Relaxed structures from a DFT study of a Si dangling bond (backed by three Si, a centre of the Pb family) near the interface of Si2N2O on Si(001)

They can include metastable forms and reference structures, such as a clean host or a free molecule. Learned potentials proposed many of the starting structures, and made any amorphous part.

A reaction's end (H9N50O25Si161, charge +1), relaxed in r2SCAN:
245
Lattice="11.5491 0 0 0 11.5491 0 -0.0578 0.2343 28.0609" pbc="T T T"
O 7.359 7.479 0.102
N 11.325 0.239 0.171
N 3.498 3.333 0.365
Si 9.488 3.92 0.719
Si 6.537 11.487 0.674
Si 1.381 0.333 0.895
Si 5.098 3.702 0.924
Si 5.896 7.63 0.868
Si 1.363 7.766 0.915
Si 9.699 0.102 0.986
Si 10.477 7.808 0.991
Si 2.072 4.023 1.146
Si 1.898 9.807 2.039
Si 5.815 1.811 2.103
Si 9.621 5.873 2.082
Si 5.965 9.644 2.098
Si 9.526 2.066 2.247
Si 5.587 5.71 2.188
Si 9.758 9.675 2.249
Si 1.671 2.084 2.414
Si 1.922 5.98 2.37
Si 7.645 5.811 3.447
Si 3.9 9.754 3.375
Si 3.809 1.913 3.482
Si 7.626 1.987 3.587
Si 11.473 5.771 3.6
Si 7.788 9.614 3.567
Si 0.093 9.744 3.615
Si 11.359 2.038 3.741
Si 3.828 5.925 3.691
Si 3.832 0.04 4.881
Si 3.836 3.875 4.866
Si 7.673 3.932 4.894
Si 7.684 7.7 4.91
Si 11.534 7.761 4.916
Si 3.869 7.893 4.913
Si 7.702 11.578 4.904
Si 11.513 0.07 5.01
Si 11.477 3.941 5.048
Si 5.763 0.054 6.248
Si 5.746 3.929 6.246
Si 1.929 0.063 6.291
Si 1.931 3.886 6.267
Si 9.543 3.927 6.335
Si 9.605 7.742 6.295
Si 1.927 7.779 6.269
Si 5.771 7.796 6.296
Si 9.58 11.588 6.331
Si 1.927 1.987 7.648
Si 5.766 1.999 7.603
Si 1.944 5.818 7.606
Si 5.74 5.833 7.631
Si 9.583 1.986 7.662
Si 9.589 5.831 7.686
Si 1.903 9.69 7.653
Si 5.769 9.718 7.656
Si 9.578 9.668 7.68
Si -0.016 1.987 8.989
Si 3.854 2.008 8.989
Si 7.66 1.993 9.01
Si 0.015 5.79 8.974
Si 3.829 5.807 9.007
Si 7.653 5.823 9.023
Si -0.018 9.679 9.015
Si 3.839 9.707 9.011
Si 7.661 9.709 9.052
Si 0.009 7.709 10.315
Si 3.845 7.746 10.319
Si 3.841 0.113 10.365
Si 7.659 0.105 10.405
Si 0.001 3.886 10.387
Si 3.83 3.891 10.407
Si 7.664 3.89 10.406
Si 7.65 7.751 10.356
Si -0.018 11.63 10.357
Si 9.62 7.711 11.634
Si 1.911 0.144 11.716
Si 5.732 7.708 11.71
Si 1.934 7.764 11.668
Si 9.613 11.632 11.721
Si 5.729 0.106 11.775
Si 1.904 3.885 11.796
Si 5.742 3.866 11.791
Si 9.617 3.878 11.75
Si 9.627 9.635 12.947
Si 1.91 9.727 12.955
Si 5.7 9.654 12.993
Si 5.769 5.794 13.12
Si 9.586 5.835 13.054
Si 1.974 5.871 13.069
Si 1.899 1.985 13.246
Si 9.641 1.966 13.162
Si 5.715 1.994 13.253
Si 7.675 9.508 14.208
Si -0.003 6.016 14.321
Si 3.775 9.686 14.342
Si 0.001 9.799 14.279
Si 7.729 1.889 14.525
Si 3.868 5.802 14.506
Si 7.699 5.753 14.489
Si 3.784 1.967 14.709
Si 11.506 1.977 14.662
Si 7.663 11.328 15.599
Si 0.179 4.163 15.708
Si 3.777 7.795 15.728
Si -0.016 7.974 15.68
Si 7.597 7.721 15.751
Si 7.734 3.832 15.901
Si 3.8 11.429 15.914
Si 11.447 11.46 15.949
Si 3.776 4.001 16.072
H 10.358 4.741 16.322
Si 9.556 8.166 16.931
Si 5.846 10.676 16.902
Si 1.858 7.866 17.093
Si 5.647 8.167 17.073
Si 5.831 3.656 17.233
Si 9.375 11.09 17.163
Si 1.837 11.102 17.267
Si 1.812 4.655 17.37
Si 9.442 4.365 17.603
O 9.297 0.985 17.992
N 1.665 6.304 18.05
N 1.911 9.443 17.986
H 10.325 3.283 18.09
N 9.114 9.561 18.055
N 6.055 2.187 18.255
O 5.314 7.264 18.442
O 1.473 3.5 18.493
N 1.933 0.662 18.607
N 6.301 4.691 18.61
Si 9.744 6.588 18.569
Si 6.143 0.488 18.724
N 8.235 7.173 19.145
Si 1.732 2.203 19.431
Si 5.498 5.974 19.432
Si 8.861 1.438 19.474
Si 6.641 3.253 19.483
Si 8.298 8.872 19.501
N 4.852 11.209 19.605
Si 3.315 0.342 19.72
Si 1.111 6.558 19.718
N 11.01 7.041 19.703
Si 1.656 9.456 19.692
N 7.491 0.5 19.871
N 8.28 3.042 19.882
O 6.815 9.409 19.938
N 3.381 2.054 19.961
N 4.11 5.124 19.998
H 7.868 6.72 19.978
O 0.074 9.657 20.014
O 10.137 1.169 20.43
N 2.1 7.913 20.352
N 2.513 10.631 20.613
Si 4.132 3.404 20.677
O 5.734 3.113 20.835
N 1.347 5.3 20.791
O 6.261 6.471 20.84
Si 10.847 8.428 20.752
Si 5.506 10.018 20.762
N 0.822 2.481 20.943
N 9.23 8.822 20.958
Si 3.006 5.466 21.254
N 4.725 8.593 21.435
Si 7.483 0.357 21.592
Si 10.854 2.067 21.584
Si 8.453 3.292 21.636
O 10.062 3.509 21.738
Si 1.351 3.891 21.804
Si 3.074 8.134 21.823
N 3.07 3.872 21.886
H 7.717 4.483 22.037
N 6.018 11.155 21.987
Si 5.903 7.456 22.119
O -0.014 8.24 22.209
Si 2.413 10.784 22.29
N 8.701 11.003 22.34
N 8.045 1.806 22.45
N 3.054 6.582 22.521
Si 8.675 9.318 22.499
O 3.603 0.199 22.707
N 7.161 8.49 22.751
O 1.062 11.43 22.845
N 2.597 9.267 23.001
Si 5.119 0.34 23.222
N 10.747 1.442 23.209
Si 9.131 0.744 23.407
N 5.159 2.052 23.379
H 6.04 2.544 23.446
N 0.801 4.263 23.437
N 5.377 6.393 23.47
H 6.784 8.809 23.645
Si 11.094 8.098 23.767
Si 0.807 1.095 23.894
O 7.941 6.062 23.855
N 10.531 6.516 23.93
N 9.723 9.147 23.925
N 2.191 2.137 23.963
Si 3.771 5.982 24.003
Si 3.865 2.617 24.309
Si 11.314 5.115 24.418
N 3.485 4.325 24.452
Si 6.525 5.972 24.615
Si 1.879 3.69 24.687
Si 2.197 9.376 24.66
Si 9.205 5.957 24.815
N 5.393 11.365 24.814
N 0.874 8.238 24.864
H 1.794 10.72 24.948
N 8.51 11.594 24.899
N 9.868 4.367 25.009
H 5.219 10.415 25.116
O 6.542 4.472 25.224
Si 9.19 10.059 25.288
N 3.207 6.806 25.408
O 0.553 0.722 25.452
O 6.434 7.121 25.773
O 3.451 9.314 25.758
N 0.682 5.533 25.862
Si 1.511 6.994 25.881
N 4.119 2.08 25.973
Si 5.407 0.976 26.077
N 6.85 1.963 26.148
O 8.059 9.212 26.108
O 8.917 6.708 26.228
N 9.786 1.757 26.326
N 1.623 3.239 26.347
O 10.395 10.51 26.289
Si 8.25 0.999 26.374
Si 9.753 3.452 26.443
Si 10.969 0.494 26.549
Si 6.865 3.631 26.602
Si 7.697 7.72 26.603
Si 3.55 7.954 26.661
Si 2.935 2.434 27.153
Si 0.792 4.428 27.263
N 8.361 3.899 27.362
N 1.989 7.67 27.4
O 5.442 11.654 27.46
O 5.77 4.246 27.578
H 10.021 8.185 27.639
N 10.778 4.005 27.692
O 4.719 8.025 27.736
O 2.406 1.01 27.79
N 8.138 0.295 28.004

A reaction's end (H9N50O25Si161, charge +1), relaxed in r2SCAN:
245
Lattice="11.5491 0 0 0 11.5491 0 -0.0578 0.2343 28.0609" pbc="T T T"
O 7.359 7.477 0.103
N 11.325 0.231 0.174
N 3.501 3.332 0.365
Si 9.49 3.912 0.719
Si 6.539 11.482 0.675
Si 1.381 0.331 0.898
Si 5.102 3.7 0.924
Si 5.895 7.63 0.867
Si 1.362 7.766 0.91
Si 9.699 0.098 0.988
Si 10.475 7.808 0.993
Si 2.075 4.021 1.146
Si 1.896 9.806 2.041
Si 5.814 1.809 2.107
Si 9.618 5.871 2.08
Si 5.962 9.643 2.1
Si 5.584 5.71 2.187
Si 9.522 2.063 2.252
Si 9.754 9.674 2.254
Si 1.669 2.085 2.416
Si 1.919 5.98 2.368
Si 7.641 5.814 3.448
Si 3.896 9.757 3.378
Si 3.806 1.917 3.485
Si 7.621 1.988 3.594
Si 11.469 5.775 3.598
Si 7.783 9.618 3.573
Si 0.09 9.747 3.617
Si 11.355 2.043 3.743
Si 3.824 5.929 3.69
Si 3.825 0.044 4.885
Si 3.829 3.881 4.868
Si 7.665 3.938 4.898
Si 7.677 7.703 4.914
Si 11.527 7.765 4.916
Si 3.862 7.897 4.914
Si 7.692 11.58 4.915
Si 11.506 0.075 5.013
Si 11.47 3.948 5.049
Si 1.921 0.073 6.295
Si 5.749 0.059 6.261
Si 1.923 3.897 6.269
Si 5.736 3.938 6.251
Si 9.535 3.937 6.337
Si 9.598 7.749 6.297
Si 1.919 7.786 6.269
Si 5.762 7.802 6.301
Si 9.573 11.595 6.336
Si 1.916 2 7.649
Si 5.752 2.011 7.611
Si 1.933 5.829 7.61
Si 5.727 5.843 7.638
Si 9.574 1.996 7.665
Si 9.58 5.841 7.689
Si 1.89 9.697 7.653
Si 5.751 9.72 7.67
Si 9.569 9.675 7.684
Si 3.837 2.026 8.996
Si 7.65 2.007 9.012
Si 11.523 2.003 8.993
Si 0.004 5.802 8.98
Si 3.814 5.821 9.016
Si 7.643 5.835 9.026
Si 3.814 9.711 9.027
Si 11.523 9.69 9.018
Si 7.651 9.72 9.055
Si -0.003 7.722 10.321
Si 3.806 7.749 10.347
Si 3.822 0.127 10.364
Si 7.651 0.119 10.404
Si 11.525 0.095 10.357
Si -0.012 3.902 10.395
Si 3.805 3.912 10.419
Si 7.653 3.904 10.409
Si 7.638 7.763 10.361
Si 9.61 7.731 11.638
Si 9.608 0.102 11.717
Si 1.9 0.163 11.722
Si 5.715 7.739 11.71
Si 1.892 7.753 11.715
Si 5.715 0.128 11.764
Si 1.879 3.901 11.822
Si 5.726 3.887 11.787
Si 9.604 3.893 11.757
Si 9.622 9.659 12.948
Si 1.901 9.743 12.957
Si 5.689 9.687 12.991
Si 5.72 5.824 13.106
Si 1.899 5.86 13.147
Si 9.568 5.856 13.058
Si 5.697 2.013 13.24
Si 9.648 1.98 13.163
Si 1.88 1.997 13.261
Si 7.667 9.568 14.206
Si 3.768 9.706 14.342
Si -0.004 9.828 14.281
Si 11.45 5.991 14.439
Si 7.716 1.925 14.49
Si 3.842 5.811 14.519
Si 7.666 5.823 14.452
Si 3.777 1.986 14.707
Si 11.498 2.015 14.681
Si 7.656 11.388 15.605
Si 3.774 7.814 15.724
Si 7.58 7.778 15.737
Si -0.022 8.009 15.683
Si 7.727 3.882 15.839
Si -0.01 4.13 15.899
Si 3.795 11.449 15.913
Si 11.449 11.493 15.948
Si 3.791 4.007 16.078
Si 9.541 8.283 16.888
Si 5.842 10.708 16.902
Si 9.617 4.635 17.11
Si 1.861 7.875 17.092
Si 5.638 8.194 17.075
Si 5.86 3.682 17.244
Si 9.38 11.173 17.166
Si 1.816 4.651 17.35
Si 1.839 11.114 17.27
O 9.331 1.08 17.992
N 1.688 6.306 18.035
N 1.914 9.451 17.985
N 9.105 9.632 18.05
N 6.092 2.21 18.263
O 5.319 7.279 18.44
O 1.549 3.5 18.506
Si 9.768 6.64 18.468
N 1.952 0.666 18.615
N 6.323 4.713 18.615
Si 6.162 0.508 18.73
H 11.042 3.786 19.079
N 8.258 7.196 19.073
Si 1.764 2.2 19.447
H 10.365 3.885 19.379
Si 5.509 5.988 19.431
Si 8.875 1.469 19.49
Si 6.672 3.283 19.496
Si 8.306 8.889 19.482
N 11.018 7.04 19.643
N 4.872 11.211 19.606
Si 3.334 0.338 19.726
Si 1.124 6.554 19.698
Si 1.663 9.455 19.691
N 7.519 0.495 19.865
N 8.287 3.046 19.937
H 7.909 6.714 19.899
O 6.822 9.405 19.933
N 3.407 2.045 19.984
N 4.124 5.135 20.001
O 0.08 9.649 20.018
N 2.109 7.909 20.343
O 10.146 1.17 20.445
N 2.527 10.625 20.611
Si 4.149 3.41 20.681
Si 10.849 8.408 20.73
O 5.751 3.135 20.841
N 1.348 5.304 20.786
O 6.292 6.484 20.828
Si 5.518 10.016 20.761
N 9.232 8.8 20.942
N 0.837 2.477 20.954
Si 3.011 5.471 21.248
N 4.735 8.59 21.434
Si 7.505 0.346 21.589
Si 10.869 2.058 21.604
Si 8.457 3.277 21.68
O 10.069 3.493 21.786
Si 1.36 3.895 21.806
Si 3.083 8.131 21.817
N 3.077 3.88 21.882
N 6.037 11.149 21.986
H 7.723 4.461 22.104
Si 5.918 7.453 22.115
O -0.019 8.192 22.187
Si 2.426 10.78 22.288
N 8.724 10.987 22.332
N 8.052 1.783 22.474
N 3.058 6.581 22.52
Si 8.69 9.304 22.489
N 7.173 8.485 22.749
O 3.62 11.737 22.706
O 1.079 11.428 22.845
N 2.599 9.261 22.994
Si 5.137 0.335 23.22
N 10.76 1.423 23.223
Si 9.144 0.722 23.413
N 5.17 2.047 23.379
H 6.051 2.539 23.447
N 0.813 4.261 23.441
N 5.386 6.387 23.465
H 6.799 8.809 23.642
Si 11.101 8.075 23.753
Si 0.822 1.084 23.904
O 7.947 6.059 23.862
N 10.533 6.499 23.935
N 9.739 9.132 23.915
N 2.204 2.129 23.964
Si 3.779 5.977 24
Si 3.877 2.611 24.311
N 3.497 4.319 24.45
Si 11.318 5.101 24.425
Si 6.528 5.964 24.615
Si 1.891 3.682 24.685
Si 2.198 9.362 24.652
Si 9.21 5.942 24.823
N 0.881 8.219 24.849
N 5.401 11.358 24.813
H 1.786 10.701 24.947
N 8.518 11.57 24.901
N 9.873 4.351 25.013
H 5.219 10.409 25.113
O 6.548 4.462 25.223
Si 9.206 10.039 25.284
N 3.212 6.795 25.41
O 0.571 0.715 25.463
O 3.456 9.305 25.747
O 6.436 7.109 25.777
N 0.679 5.528 25.87
Si 1.515 6.984 25.879
N 4.127 2.074 25.976
Si 5.413 0.968 26.077
N 6.858 1.951 26.144
O 8.075 9.191 26.103
O 8.919 6.686 26.239
N 9.791 1.739 26.322
N 1.631 3.236 26.346
O 10.412 10.494 26.284
Si 8.255 0.982 26.372
Si 9.759 3.435 26.446
Si 10.977 0.481 26.55
Si 6.871 3.619 26.6
Si 7.701 7.705 26.606
Si 3.552 7.95 26.657
Si 2.941 2.43 27.154
Si 0.795 4.42 27.265
N 8.366 3.883 27.363
N 1.99 7.671 27.395
O 5.445 11.646 27.461
O 5.777 4.235 27.578
H 10.015 8.188 27.642
N 10.783 3.987 27.696
O 4.719 8.027 27.735
O 2.409 1.009 27.795
N 8.14 0.286 28.005

A reaction's end (H9N50O25Si161, charge +1), relaxed in r2SCAN:
245
Lattice="11.5491 0 0 0 11.5491 0 -0.0578 0.2343 28.0609" pbc="T T T"
O 7.361 7.472 0.103
N 11.325 0.23 0.179
N 3.502 3.334 0.366
Si 9.49 3.914 0.717
Si 6.539 11.482 0.678
Si 1.383 0.332 0.9
Si 5.103 3.701 0.924
Si 5.898 7.628 0.866
Si 1.364 7.767 0.909
Si 9.699 0.098 0.991
Si 10.476 7.808 0.99
Si 2.075 4.024 1.145
Si 1.897 9.806 2.039
Si 5.814 1.81 2.106
Si 9.619 5.871 2.077
Si 5.963 9.642 2.099
Si 9.522 2.065 2.25
Si 5.585 5.71 2.187
Si 9.754 9.672 2.252
Si 1.669 2.087 2.415
Si 1.919 5.982 2.367
Si 7.642 5.812 3.445
Si 3.897 9.755 3.375
Si 3.806 1.917 3.483
Si 7.621 1.988 3.592
Si 11.468 5.775 3.595
Si 7.785 9.616 3.57
Si 0.09 9.747 3.614
Si 11.355 2.044 3.741
Si 3.825 5.929 3.689
Si 3.825 0.043 4.881
Si 3.829 3.881 4.866
Si 7.666 3.936 4.896
Si 7.679 7.701 4.91
Si 11.527 7.765 4.911
Si 3.863 7.896 4.912
Si 7.693 11.579 4.911
Si 11.505 0.075 5.007
Si 11.47 3.948 5.047
Si 5.737 3.935 6.247
Si 1.919 0.073 6.287
Si 5.75 0.057 6.256
Si 1.923 3.897 6.265
Si 9.536 3.935 6.335
Si 9.599 7.748 6.293
Si 1.917 7.785 6.263
Si 5.765 7.8 6.294
Si 9.573 11.594 6.332
Si 1.914 1.997 7.643
Si 5.753 2.007 7.607
Si 1.931 5.83 7.604
Si 5.73 5.842 7.631
Si 1.886 9.698 7.644
Si 9.574 1.994 7.662
Si 9.581 5.84 7.685
Si 5.754 9.716 7.662
Si 9.569 9.673 7.68
Si 3.835 2.021 8.987
Si 7.65 2.004 9.009
Si 11.524 2.001 8.99
Si 0.004 5.802 8.976
Si 3.816 5.823 9.004
Si 7.643 5.834 9.021
Si 3.813 9.708 9.009
Si 11.522 9.69 9.014
Si 7.652 9.718 9.05
Si 3.824 0.115 10.35
Si -0.004 7.722 10.317
Si 3.805 7.752 10.332
Si 7.653 0.116 10.402
Si 11.524 0.093 10.355
Si -0.012 3.901 10.39
Si 3.805 3.912 10.4
Si 7.654 3.903 10.403
Si 7.636 7.762 10.355
Si 9.607 7.731 11.632
Si 1.907 0.147 11.71
Si 9.609 0.104 11.719
Si 1.895 7.746 11.705
Si 5.708 7.745 11.698
Si 5.713 0.122 11.754
Si 1.886 3.9 11.806
Si 5.719 3.888 11.769
Si 9.604 3.891 11.753
Si 9.621 9.657 12.945
Si 9.56 5.857 13.05
Si 1.906 9.73 12.954
Si 5.692 9.686 12.993
Si 5.695 5.827 13.08
Si 1.9 5.853 13.138
Si 1.908 1.99 13.229
Si 5.687 2.011 13.217
Si 9.651 1.982 13.167
Si 7.672 9.588 14.214
Si 3.77 9.703 14.342
Si -0.002 9.803 14.274
Si 7.631 5.844 14.411
Si 11.447 5.987 14.426
Si 7.687 1.955 14.478
Si 3.834 5.802 14.52
Si 0.003 2.007 14.65
Si 3.784 1.984 14.702
Si 7.662 11.406 15.621
Si 3.77 7.808 15.721
Si 7.562 7.773 15.717
Si -0.025 7.986 15.686
Si 7.707 3.946 15.812
H 9.552 2.114 15.906
Si 0.012 4.132 15.882
Si 3.801 11.448 15.912
Si 11.468 11.468 15.927
Si 3.788 3.999 16.089
H 9.723 2.085 16.63
Si 9.526 8.197 16.882
Si 5.846 10.703 16.907
Si 9.634 4.605 17.133
Si 1.862 7.87 17.094
Si 5.633 8.191 17.072
Si 5.868 3.684 17.24
Si 9.399 11.088 17.177
Si 1.843 11.109 17.266
Si 1.803 4.647 17.355
N 1.691 6.306 18.04
N 1.917 9.447 17.984
N 9.104 9.549 18.037
O 9.395 0.91 18.111
N 6.117 2.201 18.245
O 5.332 7.268 18.434
O 1.482 3.507 18.509
Si 9.779 6.566 18.518
N 1.939 0.666 18.609
N 6.337 4.703 18.619
Si 6.161 0.504 18.736
N 8.27 7.153 19.1
Si 1.742 2.208 19.438
Si 5.522 5.98 19.43
Si 8.886 1.421 19.544
Si 6.696 3.266 19.485
Si 8.301 8.851 19.488
N 4.865 11.215 19.612
Si 3.325 0.345 19.72
Si 1.135 6.555 19.702
N 11.028 7.039 19.655
Si 1.662 9.458 19.69
N 7.496 0.493 19.896
N 8.317 3.023 19.924
H 7.915 6.676 19.927
O 6.821 9.391 19.927
N 3.396 2.056 19.959
N 4.134 5.132 19.998
O 0.078 9.65 20.011
N 2.111 7.915 20.345
O 10.148 1.148 20.514
N 2.518 10.633 20.61
Si 4.156 3.406 20.669
Si 10.851 8.413 20.733
O 5.758 3.114 20.822
N 1.362 5.306 20.788
O 6.294 6.481 20.831
Si 5.518 10.013 20.759
N 9.232 8.801 20.946
N 0.832 2.485 20.956
Si 3.025 5.468 21.249
N 4.736 8.587 21.432
Si 7.487 0.347 21.616
Si 10.876 2.071 21.632
Si 8.467 3.279 21.67
O 10.074 3.505 21.796
Si 1.37 3.897 21.803
Si 3.084 8.131 21.818
N 3.089 3.874 21.879
N 6.025 11.136 22
H 7.719 4.464 22.066
Si 5.918 7.451 22.116
O -0.016 8.205 22.19
Si 2.417 10.784 22.287
N 8.714 10.99 22.348
N 8.051 1.791 22.484
N 3.064 6.581 22.519
Si 8.688 9.306 22.494
O 3.609 0.195 22.706
N 7.173 8.483 22.75
O 1.07 11.429 22.852
N 2.6 9.264 22.992
Si 5.123 0.329 23.227
N 10.761 1.436 23.25
Si 9.144 0.728 23.423
N 5.169 2.042 23.381
N 0.82 4.265 23.438
H 6.055 2.527 23.452
N 5.388 6.385 23.465
H 6.793 8.814 23.639
Si 11.102 8.079 23.756
Si 0.823 1.084 23.917
O 7.949 6.053 23.859
N 10.536 6.501 23.932
N 9.739 9.133 23.919
N 2.204 2.13 23.969
Si 3.781 5.977 24
Si 3.879 2.611 24.313
Si 11.322 5.103 24.421
N 3.5 4.319 24.45
Si 6.532 5.961 24.614
Si 1.893 3.685 24.686
Si 2.201 9.364 24.652
Si 9.213 5.941 24.819
N 5.391 11.356 24.819
N 0.883 8.222 24.85
H 1.793 10.704 24.948
N 8.516 11.572 24.909
N 9.879 4.352 25.011
H 5.213 10.407 25.123
O 6.547 4.459 25.222
Si 9.204 10.04 25.288
N 3.214 6.795 25.409
O 0.58 0.711 25.477
O 3.459 9.304 25.747
O 6.439 7.106 25.775
N 0.681 5.53 25.869
Si 1.517 6.985 25.878
N 4.128 2.077 25.978
Si 5.412 0.968 26.081
N 6.857 1.95 26.148
O 8.074 9.191 26.107
O 8.922 6.686 26.235
N 9.793 1.74 26.327
N 1.631 3.239 26.347
O 10.411 10.494 26.288
Si 8.255 0.983 26.377
Si 9.761 3.436 26.444
Si 10.977 0.48 26.556
Si 6.871 3.619 26.6
Si 7.703 7.703 26.605
Si 3.555 7.949 26.657
Si 2.942 2.432 27.156
Si 0.795 4.423 27.264
N 8.367 3.885 27.359
N 1.992 7.671 27.395
O 5.444 11.646 27.464
O 5.779 4.238 27.579
H 10.017 8.186 27.638
N 10.784 3.99 27.695
O 4.723 8.025 27.733
O 2.41 1.011 27.798
N 8.14 0.287 28.01

A reaction's end (H9N50O25Si161, charge +1), relaxed in r2SCAN:
245
Lattice="11.5491 0 0 0 11.5491 0 -0.0578 0.2343 28.0609" pbc="T T T"
O 7.364 7.473 0.106
N 11.325 0.241 0.173
N 3.5 3.333 0.363
Si 9.491 3.92 0.717
Si 6.539 11.486 0.673
Si 1.381 0.335 0.895
Si 5.1 3.702 0.922
Si 5.901 7.628 0.871
Si 1.366 7.767 0.913
Si 9.699 0.102 0.986
Si 10.478 7.809 0.992
Si 2.074 4.024 1.143
Si 1.897 9.808 2.039
Si 5.814 1.81 2.103
Si 9.62 5.873 2.08
Si 5.965 9.644 2.098
Si 9.523 2.067 2.247
Si 5.586 5.708 2.189
Si 9.756 9.675 2.249
Si 1.67 2.087 2.413
Si 1.92 5.98 2.369
Si 7.643 5.811 3.447
Si 3.898 9.755 3.374
Si 3.807 1.915 3.481
Si 7.622 1.988 3.588
Si 11.47 5.772 3.597
Si 7.786 9.616 3.569
Si 0.09 9.745 3.614
Si 11.356 2.04 3.739
Si 3.826 5.926 3.69
Si 3.826 0.042 4.879
Si 3.83 3.877 4.865
Si 7.667 3.934 4.895
Si 7.678 7.701 4.91
Si 11.528 7.762 4.912
Si 3.863 7.894 4.911
Si 7.695 11.579 4.907
Si 11.506 0.073 5.008
Si 11.471 3.943 5.046
Si 5.738 3.932 6.246
Si 1.922 0.066 6.288
Si 5.752 0.055 6.252
Si 1.924 3.888 6.265
Si 9.537 3.929 6.333
Si 9.599 7.743 6.292
Si 1.919 7.779 6.263
Si 5.763 7.798 6.295
Si 9.573 11.59 6.33
Si 1.916 1.989 7.645
Si 5.754 2.003 7.604
Si 1.932 5.821 7.603
Si 5.728 5.836 7.632
Si 1.89 9.691 7.645
Si 9.575 1.989 7.661
Si 9.58 5.833 7.684
Si 5.755 9.718 7.66
Si 9.569 9.669 7.678
Si 3.84 2.013 8.988
Si 7.649 1.997 9.007
Si 11.524 1.99 8.989
Si 0.005 5.792 8.974
Si 3.813 5.811 9.005
Si 7.643 5.827 9.02
Si 3.818 9.703 9.011
Si 7.651 9.712 9.048
Si 11.522 9.679 9.01
Si -0.002 7.711 10.314
Si 3.808 7.744 10.327
Si 3.819 0.113 10.355
Si 7.653 0.109 10.4
Si -0.01 3.889 10.388
Si 3.802 3.898 10.407
Si 7.653 3.894 10.402
Si 7.638 7.756 10.353
Si 11.525 11.629 10.352
Si 9.608 7.719 11.629
Si 1.899 0.15 11.718
Si 9.604 3.881 11.749
Si 1.903 7.749 11.694
Si 5.709 7.721 11.695
Si 9.61 11.634 11.716
Si 1.882 3.891 11.813
Si 5.722 3.874 11.775
Si 5.713 11.645 11.754
Si 9.623 9.64 12.947
Si 9.58 5.843 13.045
Si 1.898 9.732 12.953
Si 5.688 9.658 12.992
Si 5.716 5.808 13.096
Si 1.903 5.862 13.118
Si 5.665 1.992 13.217
Si 9.661 1.967 13.156
Si 1.869 1.986 13.253
Si 7.667 9.5 14.203
Si 3.763 9.688 14.34
Si -0.005 9.82 14.28
Si 7.704 1.821 14.443
Si 7.669 5.798 14.438
Si 11.475 5.995 14.406
Si 3.835 5.804 14.509
Si 3.761 1.967 14.705
Si 11.5 2.013 14.696
Si 7.647 11.315 15.602
Si 7.499 3.793 15.667
Si 3.769 7.8 15.728
Si -0.022 8.001 15.678
Si 0.017 4.172 15.843
Si 7.593 7.728 15.764
Si 3.788 11.431 15.912
Si 11.439 11.48 15.952
Si 3.754 3.998 16.068
Si 9.562 8.216 16.926
Si 5.832 10.681 16.906
H 8.596 4.03 16.993
Si 1.852 7.876 17.096
Si 5.639 8.173 17.073
Si 9.37 11.126 17.17
Si 5.785 3.641 17.255
Si 1.803 4.659 17.349
Si 1.829 11.11 17.272
Si 10.041 4.45 17.578
O 9.283 1.033 17.982
N 1.678 6.315 18.046
N 1.909 9.451 17.991
N 9.102 9.593 18.057
N 6.068 2.186 18.261
O 5.322 7.268 18.442
H 10.348 3.369 18.533
O 1.515 3.511 18.499
Si 9.819 6.641 18.545
N 1.943 0.667 18.611
N 6.301 4.688 18.59
Si 6.158 0.485 18.731
N 8.282 7.156 19.129
Si 1.744 2.21 19.435
Si 5.509 5.975 19.427
Si 8.861 1.46 19.481
Si 6.654 3.265 19.489
Si 8.309 8.864 19.5
N 4.865 11.207 19.606
Si 3.329 0.347 19.724
Si 1.139 6.579 19.718
N 11.053 7.092 19.698
Si 1.669 9.471 19.7
N 7.507 0.485 19.869
N 8.259 3.03 19.936
O 6.822 9.392 19.934
N 3.391 2.055 19.969
N 4.119 5.134 20
H 7.941 6.69 19.967
O 0.093 9.696 20.038
O 10.14 1.173 20.43
N 2.123 7.929 20.356
N 2.534 10.639 20.619
Si 4.135 3.411 20.677
O 5.734 3.13 20.835
N 1.353 5.315 20.79
O 6.283 6.469 20.829
Si 10.868 8.458 20.76
Si 5.519 10.012 20.762
N 0.822 2.492 20.941
N 9.241 8.818 20.958
Si 3.014 5.473 21.255
N 4.741 8.587 21.436
Si 7.498 0.348 21.593
Si 10.856 2.07 21.588
Si 8.444 3.281 21.666
O 10.057 3.504 21.76
Si 1.352 3.903 21.8
Si 3.092 8.139 21.829
N 3.071 3.879 21.884
N 6.03 11.148 21.988
H 7.709 4.463 22.093
Si 5.919 7.448 22.113
O 0 8.254 22.217
Si 2.429 10.789 22.296
N 8.716 10.994 22.343
N 8.046 1.789 22.472
N 3.061 6.586 22.525
Si 8.686 9.311 22.502
O 3.616 0.207 22.712
N 7.174 8.483 22.748
O 1.075 11.427 22.849
N 2.617 9.272 23.007
Si 5.135 0.34 23.221
N 10.755 1.435 23.21
Si 9.139 0.734 23.413
N 5.17 2.053 23.38
N 0.808 4.268 23.437
H 6.051 2.546 23.452
N 5.388 6.387 23.466
H 6.792 8.803 23.64
Si 11.105 8.101 23.773
Si 0.814 1.093 23.895
O 7.95 6.066 23.859
N 10.541 6.518 23.933
N 9.73 9.141 23.932
N 2.197 2.135 23.962
Si 3.781 5.98 24.004
Si 3.872 2.614 24.307
Si 11.322 5.117 24.421
N 3.494 4.323 24.45
Si 6.533 5.97 24.614
Si 1.887 3.688 24.682
Si 2.209 9.378 24.664
Si 9.215 5.96 24.817
N 5.404 11.364 24.813
N 0.886 8.241 24.867
N 8.516 11.585 24.906
N 9.876 4.369 25.01
H 1.807 10.722 24.955
H 5.232 10.414 25.114
O 6.55 4.469 25.222
Si 9.196 10.053 25.294
N 3.216 6.803 25.411
O 0.559 0.721 25.454
O 6.439 7.116 25.775
O 3.463 9.313 25.763
N 0.684 5.538 25.867
Si 1.52 6.994 25.882
N 4.123 2.077 25.972
Si 5.412 0.974 26.077
N 6.854 1.961 26.149
O 8.063 9.207 26.115
O 8.924 6.705 26.233
N 9.789 1.755 26.325
N 1.627 3.241 26.343
O 10.402 10.506 26.295
Si 8.253 0.996 26.374
Si 9.758 3.451 26.442
Si 10.973 0.493 26.55
Si 6.869 3.629 26.601
Si 7.701 7.714 26.607
Si 3.558 7.952 26.663
Si 2.938 2.434 27.15
Si 0.796 4.428 27.261
N 8.365 3.897 27.361
N 1.997 7.67 27.403
O 5.444 11.651 27.46
O 5.774 4.245 27.577
H 10.022 8.187 27.64
N 10.782 4.002 27.693
O 4.726 8.023 27.74
O 2.406 1.012 27.79
N 8.139 0.294 28.006
